Tetragonal Fr2CuBr5 from first principles

This crystal was derived from Fr2CuF5 (P4/mmm; itself a constructed crystal) by replacing F by Br.

Method
Our DFT code relaxed the cell in r2SCAN, with our DFT code's soft PAW datasets, plane waves to 500 eV, Gaussian smearing of 0.1 eV. That geometry also served for MVS (VASP). A copy was also relaxed with PBEsol (our DFT code) and the hybrid HSE06 (our DFT code).

Computing times, on virtual CPUs of a shared AMD EPYC server
Method | k-points | One run
r2SCAN (our DFT code) | 5×5×8 | 69 s on 1 CPU
PBEsol (our DFT code) | 5×5×8 | 51 s on 1 CPU
MVS (VASP) | 5×5×8 | not given
LAK (VASP) | 5×5×8 | not given
HSE06 (our DFT code) | 4×4×7 | 59 s on 6 CPUs
One run is the wall time to compute the 8-atom cell from scratch, at fixed geometry with those k-points, plus any analysis of its bands, orbitals and charges, which differs between methods.

The formation energy's elemental references include the Br2 molecule. MVS is the meta-GGA “made very simple”, a forerunner of SCAN. The density of states is a broadened average over interpolated bands, and can be 20% or more from the value at the Fermi level itself.

Structure
data_Fr2CuBr5
_symmetry_space_group_name_H-M 'P4/mmm'
_symmetry_Int_Tables_number 123
_cell_length_a 7.437
_cell_length_b 7.437
_cell_length_c 5.596
_cell_angle_alpha 90
_cell_angle_beta 90
_cell_angle_gamma 90
loop_
_atom_site_label
_atom_site_fract_x
_atom_site_fract_y
_atom_site_fract_z
Br1 0 0 0.5
Br2 0.2312 0.2312 0
Cu1 0 0 0
Fr1 0 0.5 0.5

Stability
At 0 K, r2SCAN finds no imaginary vibration at the zone centre.

Properties
Formation energy (eV/atom): r2SCAN gives −1.252, PBEsol gives −1.108, HSE06 gives −1.087
Volume per atom (Å³): r2SCAN gives 38.69, PBEsol gives 36.08, HSE06 gives 41.12
Bulk modulus (GPa): PBEsol gives 12, HSE06 gives 9
Density of states at E_F (states/eV per atom): r2SCAN gives 0.56, PBEsol gives 0.54, MVS gives 0.63
Shear modulus (GPa): PBEsol gives 7, HSE06 gives 4
Debye temperature from elasticity (K): PBEsol gives 116, HSE06 gives 90
Highest phonon at Γ (cm⁻¹): r2SCAN gives 233, PBEsol gives 228, HSE06 gives 282

It has no band gap in r2SCAN, and the states at the Fermi level are mainly Br p and Cu d.